Relaxed crystal structures

Rb3ScF6 (Fm-3m), relaxed in PBE0:
{"group": "Fm-3m", "cell": {"a": 9.324}, "sites": [["Rb", "4a", 0, 0, 0], ["Rb", "8c", 0.25, 0.25, 0.25], ["Sc", "4b", 0.5, 0.5, 0.5], ["F", "24e", 0.2841, 0, 0]]}

RbAuF4 (I4/mcm), relaxed in PBE0:
{"group": "I4/mcm", "cell": {"a": 6.343, "c": 11.899}, "sites": [["Rb", "4a", 0, 0, 0.25], ["Au", "4d", 0, 0.5, 0], ["F", "16l", 0.152, 0.652, 0.1136]]}

RbTeF5 (I4mm), relaxed in PBE0:
{"group": "I4mm", "cell": {"a": 6.617, "c": 9.652}, "sites": [["Rb", "2a", 0, 0, 0.533], ["Te", "2a", 0, 0, 0.0492], ["F", "2a", 0, 0, 0.2438], ["F", "8c", 0.2074, 0.2074, 0.0806]]}

RbAuF4 (P42/m), relaxed in PBE0:
{"group": "P4_2/m", "cell": {"a": 5.874, "c": 10.286}, "sites": [["Rb", "2e", 0, 0, 0.25], ["Au", "2c", 0, 0.5, 0], ["F", "4i", 0, 0.5, 0.1864], ["F", "4j", 0.1369, 0.2044, 0]]}

RbCuF4 (P42/m), relaxed in PBE0:
{"group": "P4_2/m", "cell": {"a": 5.835, "c": 10.031}, "sites": [["Rb", "2e", 0, 0, 0.25], ["Cu", "2c", 0, 0.5, 0], ["F", "4i", 0, 0.5, 0.1735], ["F", "4j", 0.1057, 0.222, 0]]}

RbAgF4 (I4/mcm), relaxed in PBE0:
{"group": "I4/mcm", "cell": {"a": 6.201, "c": 12.062}, "sites": [["Rb", "4a", 0, 0, 0.25], ["Ag", "4d", 0, 0.5, 0], ["F", "16l", 0.1547, 0.6547, 0.1106]]}

RbAgF4 (P42/m), relaxed in PBE0:
{"group": "P4_2/m", "cell": {"a": 5.846, "c": 10.276}, "sites": [["Rb", "2e", 0, 0, 0.25], ["Ag", "2c", 0, 0.5, 0], ["F", "4i", 0, 0.5, 0.1849], ["F", "4j", 0.1346, 0.2053, 0]]}
